Relaxed point defects in AgK3Sn2O6 (P21)

Each is one defect in a periodic cell, named by the atoms that it adds and removes. Nearby atoms may have rearranged, and its site needn't be the most stable one. Unless it was free, the lattice is the bulk crystal's, which may come from another functional.

K in place of one O atom (Ag8K25O47Sn16, charge +3), loosely relaxed in r2SCAN:
96
Lattice="0.1055 10.1549 7.0352 -0.1055 10.1549 -7.0352 -11.4667 0 6.7551" pbc="T T T"
O -0.276 12.893 -4.697
K -1.544 11.111 -3.042
O -3.935 12.58 -2.917
K -1.829 14.284 -2.803
Sn -1.592 7.447 -2.629
O -0.06 8.812 -2.398
O -5.763 8.921 -2.339
O -2.956 8.864 -2.06
O -0.101 6.204 -1.948
O -3.034 6.202 -1.804
O -0.066 16.43 -1.517
Sn -4.476 7.61 -1.403
K -4.562 10.959 -0.905
O -6.676 12.933 -0.93
O -0.621 2.797 -0.808
O -0.909 12.59 -0.785
K -1.429 9.8 -0.274
O -10.377 8.518 0.273
K -7.027 5.904 0.405
K -1.573 6.141 0.506
O -4.669 7.842 0.515
K -1.691 15.744 0.488
Sn -1.528 2.692 0.857
Sn -7.083 12.731 0.945
Sn -1.339 12.616 1.125
O -2.813 1.282 1.382
Ag -6.523 9.081 1.371
O -2.84 11.251 1.437
O -8.666 11.489 1.422
Ag -0.625 18.407 1.404
O -8.628 14.183 1.494
O -2.857 3.987 1.552
O -5.771 11.244 1.611
O -2.868 13.884 1.661
O -5.778 3.855 1.909
O 0.028 13.959 1.889
O -5.806 13.862 2.033
K -9.987 6.07 2.066
Sn -4.279 2.558 2.227
Ag -0.691 9.143 2.323
Sn -4.253 12.536 2.273
Sn -9.804 12.85 2.336
K -3.844 19.406 2.439
K -4.352 6.056 2.507
O -7.563 7.464 2.489
K -9.554 9.354 2.525
K -4.438 16.091 2.484
O -2.011 17.409 2.525
K -3.855 9.217 2.701
O -1.682 7.272 2.818
O -9.601 2.472 3.964
K -7.49 4.253 4.014
K -7.114 1.015 4.145
K -1.707 14.291 4.121
K -7.041 11.132 4.249
O -3.837 12.422 4.182
O -9.525 12.732 4.237
K -7.447 14.474 4.171
Sn -7.259 7.595 4.427
Sn -7.207 17.805 4.371
K -1.408 11.079 4.578
O -5.681 8.857 4.748
Sn -1.471 7.482 4.76
O -8.608 19.213 4.848
Ag -10.436 4.247 4.946
O -5.81 6.211 4.983
O -8.658 8.964 5.03
O -5.769 16.413 4.968
O -8.726 6.295 5.162
O -8.647 16.559 5.246
O -2.982 6.156 5.324
O -2.842 8.849 5.344
Ag -4.755 4.102 5.372
Ag -4.634 14.221 5.428
Sn -10.195 7.651 5.493
Ag -10.613 14.312 5.457
Sn -10.081 17.943 5.506
Sn -4.416 7.557 5.74
K -9.951 0.922 6.062
K -9.972 10.994 6.107
O -6.419 12.927 6.09
K -4.423 10.875 6.23
O -10.796 7.97 7.316
K -7.02 5.885 7.431
O -4.864 7.701 7.615
Sn -6.983 12.764 7.935
O -8.474 11.432 8.279
Ag -6.482 9.161 8.356
O -8.496 14.073 8.429
O -11.419 11.27 8.696
O -5.621 11.341 8.698
Sn -9.893 12.708 9.086
K -9.998 6.243 9.259
K -9.362 9.33 9.341
O -7.474 7.437 9.494
O -11.373 8.829 11.482

K in place of one O atom (Ag8K25O47Sn16, charge +2, atomic moments summing to 0.6 μB), loosely relaxed in r2SCAN:
96
Lattice="0.1055 10.1549 7.0352 -0.1055 10.1549 -7.0352 -11.4667 0 6.7551" pbc="T T T"
O -0.303 12.71 -4.628
K -1.638 11.007 -3.061
O -4 12.548 -2.944
K -1.816 14.149 -2.699
Sn -1.604 7.408 -2.626
O -0.096 8.794 -2.38
O -5.778 8.973 -2.322
O -2.98 8.828 -2.105
O -0.102 6.177 -1.964
O -3.062 6.17 -1.775
O -0.051 16.443 -1.502
Sn -4.497 7.626 -1.406
K -4.535 11 -0.866
O -6.67 12.921 -0.908
O -0.623 2.805 -0.806
O -1.126 12.342 -0.797
K -1.55 9.674 -0.194
O -10.365 8.525 0.264
K -7.056 5.945 0.389
K -1.54 6.092 0.52
O -4.666 7.87 0.514
K -1.641 15.689 0.484
Sn -1.501 2.644 0.888
Sn -7.084 12.73 0.973
Sn -1.357 12.552 1.116
O -2.861 1.256 1.331
Ag -6.555 9.115 1.382
Ag -0.624 18.383 1.375
O -8.649 11.508 1.507
O -8.591 14.201 1.5
O -2.839 3.97 1.554
O -2.833 11.2 1.585
O -5.764 11.246 1.653
O -2.859 13.849 1.657
O 0.02 13.934 1.823
O -5.777 3.87 1.894
O -5.772 13.869 2.015
K -10.011 6.061 2.114
Sn -4.277 2.556 2.188
Ag -0.685 9.152 2.341
Sn -4.247 12.528 2.329
Sn -9.812 12.905 2.382
K -3.855 19.382 2.414
K -4.324 6.033 2.495
O -7.586 7.487 2.491
K -9.594 9.377 2.533
K -4.396 16.057 2.49
O -1.99 17.362 2.519
K -3.896 9.175 2.732
O -1.713 7.278 2.808
O -9.572 2.47 3.93
K -7.474 4.259 4.015
K -7.077 1.055 4.137
K -1.658 14.271 4.109
K -7.296 14.504 4.136
O -3.825 12.48 4.235
K -7.084 11.153 4.309
O -9.413 12.814 4.297
Sn -7.218 17.864 4.326
Sn -7.273 7.605 4.428
K -1.438 11.079 4.6
Sn -1.478 7.454 4.747
O 0.06 8.837 4.712
O -5.712 8.867 4.808
O -8.626 19.263 4.806
O -5.796 16.478 4.936
O -5.807 6.216 4.953
O -8.691 8.963 5.033
Ag -10.395 4.21 5.066
Ag -10.36 14.573 5.113
O -8.731 6.296 5.176
O -8.664 16.597 5.177
O -2.979 6.133 5.341
O -2.859 8.817 5.336
Ag -4.751 4.089 5.387
Sn -10.219 7.645 5.497
Sn -10.087 17.995 5.478
Ag -4.485 14.277 5.618
Sn -4.429 7.539 5.759
K -10.129 11.017 6.037
K -9.903 0.98 6.098
O -6.34 13.019 6.087
K -4.427 10.885 6.212
O -10.813 7.948 7.32
K -6.987 5.876 7.426
O -4.864 7.662 7.634
Sn -6.997 12.809 7.898
O -8.517 11.487 8.133
Ag -6.468 9.203 8.295
O -8.484 14.116 8.456
O -11.407 11.262 8.716
O -5.669 11.365 8.666
Sn -9.89 12.724 9.057
K -9.927 6.279 9.207
K -9.341 9.389 9.271
O -7.459 7.499 9.445

Ag in place of one O atom (Ag9K24O47Sn16, charge +1), loosely relaxed in r2SCAN:
96
Lattice="0.1055 10.1549 7.0352 -0.1055 10.1549 -7.0352 -11.4667 0 6.7551" pbc="T T T"
Ag -1.035 9.175 -5.544
O -3.957 12.515 -2.81
K -1.859 14.302 -2.687
K -1.502 11.039 -2.605
Sn -1.552 7.545 -2.435
O -5.76 8.835 -2.163
O -0.084 6.2 -1.803
O -0.073 16.341 -1.79
O -2.995 6.223 -1.717
O -2.919 8.886 -1.712
Sn -4.43 7.555 -1.233
O -6.649 12.709 -1.026
K -4.401 10.918 -0.803
O -0.887 2.649 -0.661
O -0.789 12.832 -0.685
K -1.453 5.832 0.587
K -7.137 5.876 0.597
O -4.883 7.677 0.647
K -1.351 16.008 0.697
Sn -7.106 12.638 0.844
Sn -1.272 2.503 1.232
Ag -6.628 9.12 1.24
Sn -1.281 12.664 1.196
O -8.692 13.969 1.18
Ag -0.862 9.126 1.543
O -8.507 11.332 1.518
O -2.717 1.132 1.638
O -5.676 11.27 1.573
O -2.761 11.333 1.616
O -2.816 3.807 1.676
O -11.408 11.302 1.681
O -2.82 13.977 1.705
O -5.788 13.943 1.752
O -5.786 3.747 2.027
Sn -4.268 12.64 2.21
Sn -9.943 12.69 2.154
O -0.014 13.901 2.22
Sn -4.212 2.465 2.305
O 0.007 3.763 2.262
K -10.127 5.987 2.412
K -4.268 16.172 2.437
O -7.59 7.529 2.527
K -9.704 9.223 2.469
K -4.29 5.941 2.56
K -3.878 9.202 2.613
O -1.704 7.377 2.718
O -7.568 17.608 2.651
O -1.861 17.638 2.692
K -3.968 19.392 2.675
K -7.616 14.969 3.322
K -6.992 10.919 3.947
O -9.372 12.813 4.06
K -7.168 0.869 4.159
O -9.757 2.318 4.165
K -7.605 4.132 4.155
O -4.231 12.533 4.191
Sn -7.224 7.578 4.445
K -1.199 11.043 4.427
K -1.885 14.223 4.36
O -11.447 8.834 4.578
Sn -7.237 17.756 4.588
Sn -1.437 7.542 4.655
O -5.64 8.836 4.744
O -5.757 6.198 5.039
O -8.602 8.944 5.102
Ag -5.24 14.198 5.112
O -5.774 16.336 5.092
O -8.676 6.276 5.164
O -2.834 8.905 5.231
O -8.631 19.071 5.235
Ag -10.648 4.071 5.253
Ag -4.839 4.056 5.339
O -8.664 16.392 5.317
O -2.88 6.248 5.422
Ag -10.572 14.287 5.521
Sn -10.133 7.617 5.594
Ag -7.938 13.224 5.667
Sn -10.157 17.735 5.696
Sn -4.364 7.592 5.766
K -10.067 0.774 6.225
K -10.131 10.863 6.17
K -4.137 10.904 6.301
K -7.117 5.962 7.423
O -10.548 7.861 7.473
O -4.863 7.803 7.631
O -10.666 17.915 7.556
Sn -6.998 12.702 8.016
Ag -6.609 9.161 8.357
O -11.351 11.257 8.63
O -8.396 11.321 8.62
O -5.536 11.296 8.61
O -8.539 14.014 8.674
Sn -9.894 12.626 9.264
K -10.301 6.094 9.374
K -9.584 9.233 9.596
O -11.335 8.821 11.707

Ag in place of one O atom (Ag9K24O47Sn16, charge +3), loosely relaxed in r2SCAN:
96
Lattice="0.1055 10.1549 7.0352 -0.1055 10.1549 -7.0352 -11.4667 0 6.7551" pbc="T T T"
O -0.202 12.95 -4.645
O -3.818 12.555 -2.837
K -1.741 14.341 -2.782
K -1.491 11.049 -2.606
Sn -1.661 7.442 -2.304
O -0.055 8.731 -2.331
O -5.862 8.959 -2.188
O -0.084 16.509 -1.812
O -2.987 8.841 -1.718
O -3.167 6.145 -1.57
O -0.204 6.161 -1.637
Sn -4.59 7.616 -1.237
O -6.652 12.867 -0.901
O -0.655 2.633 -0.816
K -4.441 10.93 -0.8
O -0.749 12.921 -0.806
K -1.663 15.769 0.39
K -7.13 5.954 0.451
O -10.303 8.028 0.552
K -1.628 6.131 0.726
O -4.905 7.736 0.669
Sn -1.436 2.611 0.917
Sn -7.034 12.709 0.984
Ag -1.118 9.328 1.148
Sn -1.241 12.668 1.06
O -2.633 1.12 1.489
Ag -6.616 9.118 1.462
O -2.659 11.229 1.471
O -8.615 11.447 1.452
O -2.847 13.876 1.536
O -8.565 14.151 1.549
O -2.842 3.863 1.558
O -5.698 11.244 1.664
Ag -0.527 18.1 1.753
O -5.744 13.87 2.015
O -5.758 3.771 2.117
Sn -4.21 2.486 2.324
Sn -4.179 12.547 2.27
K -9.867 5.972 2.357
Sn -9.729 12.817 2.407
K -4.443 6.022 2.621
O -7.574 7.466 2.617
K -9.556 9.353 2.632
K -4.415 16.072 2.575
K -3.915 9.241 2.709
K -3.918 19.371 2.655
O -1.687 7.683 2.764
O -2.056 17.334 2.834
O -9.613 2.524 3.979
K -7.152 0.987 4.15
K -7.495 4.237 4.145
K -1.714 14.39 4.083
K -1.299 11.129 4.171
O -3.752 12.507 4.168
K -7.314 14.443 4.243
O -9.401 12.672 4.291
K -7.048 11.133 4.367
Sn -7.308 17.835 4.423
Sn -7.287 7.583 4.549
Sn -1.507 7.633 4.682
O -5.714 8.863 4.849
O -8.767 19.182 4.934
O -5.854 16.478 4.976
Ag -10.512 4.21 5.071
O -5.837 6.21 5.131
O -8.787 6.272 5.238
O -2.983 6.271 5.241
O -8.678 8.938 5.182
O -8.726 16.498 5.249
O -2.904 8.945 5.416
O -0.125 9.021 5.403
Ag -4.737 4.052 5.452
Sn -10.239 7.634 5.623
Ag -10.404 14.371 5.596
Ag -4.454 14.333 5.711
Sn -10.154 17.879 5.657
Sn -4.439 7.588 5.829
K -9.897 0.975 6.091
K -10.078 10.944 6.164
K -4.419 10.985 6.184
O -6.245 13.011 6.196
Ag -1.497 9.791 7.116
O -10.819 7.952 7.454
K -7.006 5.92 7.57
O -4.82 7.733 7.718
Sn -6.902 12.75 8.01
Ag -6.588 9.198 8.348
O -8.361 11.4 8.398
O -8.443 14.067 8.389
O -11.284 11.375 8.581
O -5.487 11.302 8.695
O -11.419 14.025 8.731
Sn -9.839 12.754 9.081
K -9.965 6.207 9.369
K -9.723 9.367 9.45
O -7.584 7.561 9.541

Ag in place of one O atom (Ag9K24O47Sn16, charge -1), loosely relaxed in r2SCAN:
96
Lattice="0.1055 10.1549 7.0352 -0.1055 10.1549 -7.0352 -11.4667 0 6.7551" pbc="T T T"
Ag -1.084 9.138 -5.489
O -0.103 11.186 -5.334
O -3.92 12.512 -2.883
K -1.775 14.3 -2.783
K -1.501 11.086 -2.673
Sn -1.594 7.588 -2.405
O -5.841 8.93 -2.195
O -0.044 8.884 -2.08
O -0.088 6.236 -1.858
O -3.002 8.948 -1.799
O -0.119 16.344 -1.817
O -3.023 6.277 -1.621
Ag -4.608 14.31 -1.444
Sn -4.501 7.639 -1.246
O -6.338 13.017 -0.913
O -0.903 2.8 -0.801
K -4.351 11.002 -0.744
O -0.875 12.809 -0.734
Ag -8.006 10.229 -0.199
K -7.156 5.891 0.476
K -1.375 5.859 0.623
K -1.374 16.015 0.643
O -4.901 7.732 0.652
Sn -7.027 12.484 0.861
Sn -1.328 2.534 1.084
Sn -1.305 12.679 1.152
O -2.83 1.196 1.424
O -8.563 13.78 1.41
Ag -0.937 9.164 1.483
O -2.819 3.869 1.621
Ag -6.586 9.002 1.627
O -2.748 11.316 1.609
O -2.829 13.988 1.64
O -5.646 11.197 1.901
O -5.795 13.851 1.921
O -5.79 3.794 1.987
O 0.013 13.959 2.107
Sn -4.215 2.511 2.246
O -0.003 3.707 2.157
Sn -10.031 12.558 2.192
Sn -4.226 12.64 2.329
K -10.104 5.993 2.382
K -4.312 5.965 2.55
K -9.76 9.228 2.51
K -4.326 16.112 2.507
K -3.975 19.439 2.635
O -7.664 7.371 2.655
O -1.855 7.428 2.697
K -3.868 9.231 2.683
O -1.862 17.577 2.712
O -9.551 2.455 4.048
K -6.986 1.098 4.094
O -9.608 12.642 4.141
K -7.48 14.363 4.052
K -7.43 4.257 4.151
O -3.799 12.617 4.242
K -1.717 14.406 4.224
K -7.164 11.121 4.347
K -1.526 11.083 4.327
Sn -7.251 17.777 4.442
Sn -1.487 7.519 4.613
Sn -7.281 7.587 4.574
O -5.716 8.895 4.838
O -5.767 16.425 5.011
O -5.793 6.249 5.063
O -8.696 8.947 5.13
O -8.692 16.472 5.173
O -8.667 19.143 5.17
Ag -10.497 4.122 5.298
O -2.862 8.882 5.277
O -2.959 6.197 5.374
O -8.7 6.269 5.369
Ag -10.495 14.227 5.451
Ag -4.692 14.305 5.512
Sn -10.201 17.748 5.631
Sn -10.199 7.619 5.671
Sn -4.4 7.599 5.796
K -10.568 0.855 5.85
K -10.168 10.962 6.134
O -6.486 12.951 6.122
K -4.335 10.967 6.246
K -6.985 5.726 7.544
O -10.673 7.771 7.548
O -10.606 17.913 7.515
O -4.834 7.749 7.681
Sn -6.984 12.725 7.983
Ag -6.617 9.161 8.262
O -8.458 11.368 8.382
O -8.496 14.041 8.51
O -11.373 11.307 8.67
O -5.608 11.307 8.683
Sn -9.879 12.686 9.169
K -9.972 5.925 9.38
K -9.612 9.281 9.509
O -7.534 7.498 9.565
O -11.382 8.822 11.61

Ag in place of one O atom (Ag9K24O47Sn16, charge +2, atomic moments summing to 0.7 μB), loosely relaxed in r2SCAN:
96
Lattice="0.1055 10.1549 7.0352 -0.1055 10.1549 -7.0352 -11.4667 0 6.7551" pbc="T T T"
O -0.227 13.009 -4.598
O -3.857 12.566 -2.834
K -1.78 14.34 -2.792
K -1.511 11.068 -2.634
Sn -1.657 7.463 -2.294
O -0.053 8.761 -2.309
O -5.855 8.969 -2.19
O -0.078 16.496 -1.816
O -0.19 6.177 -1.664
O -2.99 8.858 -1.713
O -3.153 6.161 -1.543
Sn -4.586 7.624 -1.233
O -6.662 12.871 -0.892
O -0.686 2.691 -0.847
K -4.447 10.944 -0.799
O -0.773 12.913 -0.812
K -7.146 5.958 0.444
K -1.619 15.762 0.392
O -10.295 7.978 0.543
K -1.564 6.066 0.717
O -4.931 7.747 0.669
Sn -1.422 2.556 0.926
Sn -7.039 12.71 0.997
Sn -1.247 12.66 1.058
Ag -1.123 9.302 1.159
Ag -6.645 9.129 1.44
O -2.707 1.118 1.513
O -2.845 3.85 1.526
O -2.668 11.225 1.472
O -8.602 11.428 1.456
O -2.839 13.881 1.544
O -8.557 14.132 1.57
O -5.694 11.249 1.675
Ag -0.539 18.129 1.74
O -5.733 13.88 2.007
O -5.771 3.778 2.112
Sn -4.216 2.49 2.309
Sn -4.176 12.553 2.276
K -9.897 5.961 2.387
Sn -9.746 12.793 2.414
K -4.418 6.012 2.599
O -7.58 7.461 2.621
K -9.565 9.341 2.622
K -4.393 16.067 2.578
K -3.932 9.24 2.708
K -3.93 19.367 2.651
O -1.722 7.647 2.754
O -2.054 17.342 2.846
O -9.599 2.516 3.97
K -7.493 4.237 4.142
K -1.702 14.397 4.102
K -7.144 0.998 4.155
K -1.304 11.141 4.174
O -3.755 12.509 4.174
K -7.292 14.441 4.234
O -9.35 12.658 4.3
K -7.036 11.136 4.374
Sn -7.298 17.843 4.412
Sn -7.28 7.582 4.55
Sn -1.499 7.629 4.673
O -5.708 8.866 4.855
O -8.75 19.191 4.942
O -5.841 16.487 4.963
O -5.827 6.214 5.127
Ag -10.491 4.19 5.159
O -8.672 8.938 5.179
O -8.712 16.501 5.216
O -8.779 6.27 5.252
O -2.971 6.273 5.262
O -0.094 9.013 5.34
O -2.888 8.949 5.42
Ag -4.744 4.055 5.459
Ag -10.412 14.351 5.498
Sn -10.233 7.637 5.624
Sn -10.141 17.873 5.642
Sn -4.428 7.591 5.834
Ag -4.429 14.335 5.764
K -9.904 0.985 6.089
K -10.102 10.94 6.151
K -4.41 10.993 6.202
O -6.242 13.023 6.199
Ag -1.457 9.82 7.112
O -10.803 7.936 7.462
K -7.001 5.911 7.57
O -4.824 7.724 7.722
Sn -6.915 12.755 8.008
Ag -6.596 9.216 8.348
O -8.389 11.404 8.361
O -8.454 14.074 8.396
O -11.296 11.365 8.581
O -5.532 11.304 8.705
O -11.428 14.016 8.737
Sn -9.847 12.749 9.078
K -9.953 6.176 9.377
O -7.582 7.569 9.53
K -9.723 9.368 9.455

Ag in place of one Sn atom (Ag9K24O48Sn15, charge -3), loosely relaxed in r2SCAN:
96
Lattice="0.1055 10.1549 7.0352 -0.1055 10.1549 -7.0352 -11.4667 0 6.7551" pbc="T T T"
O -0.286 10.997 -5.496
Ag -1.031 9.056 -5.311
O -3.829 12.616 -3.053
K -0.854 11.385 -2.881
K -1.925 14.377 -2.773
O -5.797 8.777 -2.543
Sn -1.582 7.656 -2.393
O -0.056 8.956 -2.09
O -0.11 6.32 -1.859
O -0.095 16.269 -1.949
O -3.027 8.974 -1.828
O -3.022 6.322 -1.614
Sn -4.544 7.646 -1.374
O -6.134 12.784 -0.88
O -0.735 2.836 -0.775
K -3.88 11.265 -0.809
O -1.189 12.738 -0.661
K -7.348 5.906 0.466
O -5.105 7.869 0.484
K -1.334 5.81 0.609
Ag -6.705 9.302 0.593
O -8.082 10.898 0.584
K -1.273 15.931 0.628
O -8.563 13.915 0.678
Sn -7.002 12.573 0.868
Sn -1.327 2.463 1.071
O -2.994 1.291 1.221
O -3.07 3.932 1.214
Sn -1.406 12.658 1.254
Ag -0.981 9.139 1.665
O -2.863 11.366 1.819
O -2.859 14.043 1.765
O -0.021 11.244 1.959
O -5.861 14.014 1.959
Sn -4.298 2.582 2.122
O -5.912 3.824 2.089
O -5.735 11.392 2.077
O -0.303 3.724 2.21
O -0.018 13.894 2.16
K -9.547 9.453 2.293
Ag -9.621 12.908 2.333
K -4.495 6.064 2.354
K -10.116 6.002 2.498
Sn -4.296 12.766 2.49
O -7.573 7.382 2.583
K -4.204 9.265 2.614
K -4.279 16.185 2.551
K -3.837 19.59 2.632
O -1.959 7.38 2.686
O -1.807 17.514 2.717
K -7.313 14.214 4.242
K -1.582 14.437 4.338
Sn -7.266 17.626 4.337
K -7.7 4.088 4.359
K -7.293 11.108 4.429
O -9.623 12.408 4.364
O -3.836 12.79 4.389
Sn -7.276 7.591 4.479
K -1.406 11.108 4.521
K -7.126 0.859 4.555
Sn -1.506 7.537 4.589
O 0.067 8.761 4.914
O -5.787 8.906 4.941
Ag -10.536 14.232 4.889
O -5.692 6.265 4.988
O -8.728 8.959 5.005
O -8.695 16.286 5.033
O -5.801 16.346 5.042
O -8.663 18.941 5.012
O -2.925 8.937 5.121
Ag -4.743 4.167 5.191
O -8.639 6.335 5.394
O -2.855 6.303 5.531
Sn -10.189 7.657 5.624
Sn -10.153 17.615 5.554
Sn -4.378 7.65 5.804
K -10.163 0.564 6.148
Ag -4.426 14.263 6.123
K -4.484 10.964 6.19
K -10.301 10.858 6.254
O -6.438 12.964 6.299
Ag -10.203 3.563 6.462
K -6.858 5.837 7.484
O -10.667 7.865 7.504
O -10.476 17.702 7.456
O -4.761 7.82 7.696
Sn -7.096 12.721 8.108
O -8.605 11.375 8.238
Ag -6.533 9.192 8.525
O -8.577 14.012 8.712
O -5.737 11.316 8.816
K -9.951 5.852 9.157
Sn -9.96 12.588 9.256
O -7.553 7.413 9.451
K -9.596 9.293 9.552
O -9.48 12.246 11.098

Ag in place of one Sn atom (Ag9K24O48Sn15, charge -2, atomic moments summing to 0.9 μB), loosely relaxed in r2SCAN:
96
Lattice="0.1055 10.1549 7.0352 -0.1055 10.1549 -7.0352 -11.4667 0 6.7551" pbc="T T T"
O -0.22 11.015 -5.738
Ag -1.106 9.154 -5.394
O -0.371 13.399 -4.228
O -4.13 12.553 -2.94
K -1.467 11.236 -2.656
K -2.118 14.406 -2.613
Sn -1.579 7.709 -2.461
O -5.781 8.818 -2.48
O -0.035 8.989 -2.072
O -0.107 6.365 -1.994
O -3.004 9.044 -1.868
O -0.117 16.328 -1.942
O -3.002 6.375 -1.672
Sn -4.505 7.701 -1.347
O -6.586 12.607 -0.916
K -9.838 10.799 -0.782
K -4.37 11.042 -0.714
O -0.945 12.94 -0.72
O -0.628 3.27 -0.461
K -7.365 5.896 0.425
K -1.368 5.893 0.55
O -5.039 8.024 0.499
K -1.195 15.976 0.641
Sn -7.052 12.657 0.989
O -8.497 14.072 1.044
Ag -6.849 9.294 1.085
Sn -1.299 12.682 1.166
O -2.96 1.348 1.276
Sn -1.315 2.528 1.255
O -8.28 11.1 1.465
Ag -0.92 9.136 1.63
O -2.789 11.406 1.586
O -5.764 3.934 1.678
O -2.799 3.978 1.697
O -2.731 14.09 1.72
O -5.586 11.414 1.865
O -5.728 14.04 1.893
Sn -4.277 2.654 2.16
Ag -10.108 12.145 2.321
K -4.454 6.143 2.355
K -9.728 9.09 2.402
Sn -4.163 12.784 2.363
K -4.245 16.253 2.431
K -10.022 5.835 2.513
O -7.529 7.437 2.514
K -4.014 9.349 2.619
O -1.876 17.658 2.645
K -4.006 19.592 2.552
O -1.889 7.454 2.714
K -7.438 14.302 3.985
K -7.055 0.839 4.144
K -7.221 11.043 4.18
O -9.34 12.622 4.191
O -3.689 12.721 4.277
Sn -7.246 7.549 4.432
K -1.512 14.439 4.354
Sn -7.24 17.664 4.365
K -8.118 3.882 4.522
Sn -1.464 7.617 4.634
O -5.723 8.876 4.771
K -1.05 11.209 4.765
O -5.696 6.243 5.018
Ag -10.608 14.151 5.024
O -8.704 16.31 4.974
Ag -5.132 4.078 5.114
O -8.665 8.912 5.056
O -5.775 16.382 5.089
O -8.672 6.283 5.211
O -2.872 9.027 5.162
O -8.577 18.943 5.184
Ag -4.727 14.32 5.473
O -2.832 6.398 5.582
Sn -10.179 7.626 5.617
Sn -10.133 17.617 5.601
Sn -4.36 7.701 5.763
K -10.149 10.957 6.005
O -6.528 12.882 6.054
K -4.428 11.009 6.156
Ag -10.145 3.675 6.981
K -6.941 5.96 7.494
O -10.627 7.666 7.509
O -10.405 17.569 7.511
O -4.904 7.938 7.614
Sn -7.008 12.711 7.926
O -8.45 11.248 8.131
Ag -6.75 9.262 8.167
O -11.398 11.173 8.433
O -8.482 13.869 8.74
O -5.666 11.399 8.752
O -11.385 13.787 8.965
Sn -9.88 12.415 9.125
K -9.98 5.75 9.409
O -7.535 7.507 9.492
K -9.627 9.217 9.578
O -9.602 11.921 10.97
O -11.335 8.82 11.769

Sn in place of one O atom (Ag8K24O47Sn17, charge +2), relaxed in r2SCAN:
96
Lattice="0.1055 10.1549 7.0352 -0.1055 10.1549 -7.0352 -11.4667 0 6.7551" pbc="T T T"
Ag -1.043 9.143 -5.579
K -2.071 14.248 -2.865
O -4.032 12.411 -2.836
K -1.463 10.965 -2.743
Sn -1.479 7.527 -2.373
O -5.667 8.792 -2.157
O -2.846 8.88 -1.673
O -2.919 6.23 -1.638
Sn -4.348 7.553 -1.156
O -6.722 12.771 -1.078
O -0.946 2.563 -0.797
K -4.203 10.95 -0.693
O -1.264 12.684 -0.747
K -1.392 5.775 0.6
O -4.776 7.731 0.719
K -1.452 16.039 0.661
Sn -7.128 12.657 0.8
K -6.746 6.018 0.926
Sn -1.305 2.435 1.102
Sn -1.398 12.681 1.201
O -8.725 13.972 1.193
Ag -6.608 9.26 1.403
O -8.524 11.313 1.367
O -2.909 3.71 1.528
Ag -0.801 9.112 1.523
O -11.42 11.245 1.46
O -2.696 1.046 1.634
O -5.691 11.327 1.579
O -5.836 13.981 1.71
O -2.878 14.009 1.774
O -2.786 11.387 1.928
O 0.008 14.003 1.921
Sn -10.005 12.627 2.042
O -5.843 3.596 2.149
O -0.082 3.707 2.159
Sn -4.205 2.339 2.279
Sn -4.355 12.706 2.319
K -10.259 6.128 2.463
K -9.705 9.281 2.481
K -4.119 5.918 2.591
O -7.567 7.675 2.607
K -4.301 16.121 2.609
O -1.677 7.362 2.676
K -3.859 9.192 2.69
O -7.513 17.429 2.738
O -1.746 17.588 2.748
K -3.853 19.295 2.712
K -7.614 14.791 3.388
O -9.583 12.606 3.959
K -6.962 0.876 4.125
K -7.672 4.192 4.087
K -7.119 11.104 4.133
K -1.119 10.971 4.306
O -4.53 12.751 4.282
Sn -7.157 7.674 4.518
K -2.145 14.15 4.463
Sn -1.355 7.499 4.602
O -11.373 8.814 4.605
Sn -7.111 17.688 4.652
O -5.584 8.917 4.907
O -11.405 16.301 4.899
O -11.475 6.198 5.036
O -5.672 6.246 4.964
Ag -10.773 4.061 5.082
O -8.589 18.971 5.125
O -8.58 6.334 5.197
O -2.729 8.863 5.245
O -8.547 9.003 5.207
Ag -11.052 13.912 5.231
O -5.725 16.268 5.201
Ag -4.915 4.027 5.29
O -2.809 6.215 5.334
Sn -10.055 7.635 5.652
Ag -5.813 13.913 5.683
Sn -10.135 17.752 5.695
Sn -4.271 7.572 5.776
O -8.499 16.397 5.754
K -9.985 0.819 6.061
K -10.18 10.881 6.071
K -3.994 10.914 6.207
Sn -8.812 14.42 6.349
K -7.024 5.869 7.404
O -10.47 7.884 7.527
O -10.672 17.937 7.531
O -4.69 7.645 7.671
Sn -6.791 12.638 7.843
O -8.422 11.56 8.331
Ag -6.437 8.918 8.41
O -8.594 14.27 8.408
O -5.51 11.151 8.514
O -11.362 11.331 8.541
Sn -9.929 12.738 9.079
K -10.244 6.01 9.279
K -9.433 9.315 9.52
O -9.625 12.579 10.993
O -11.258 8.79 11.617
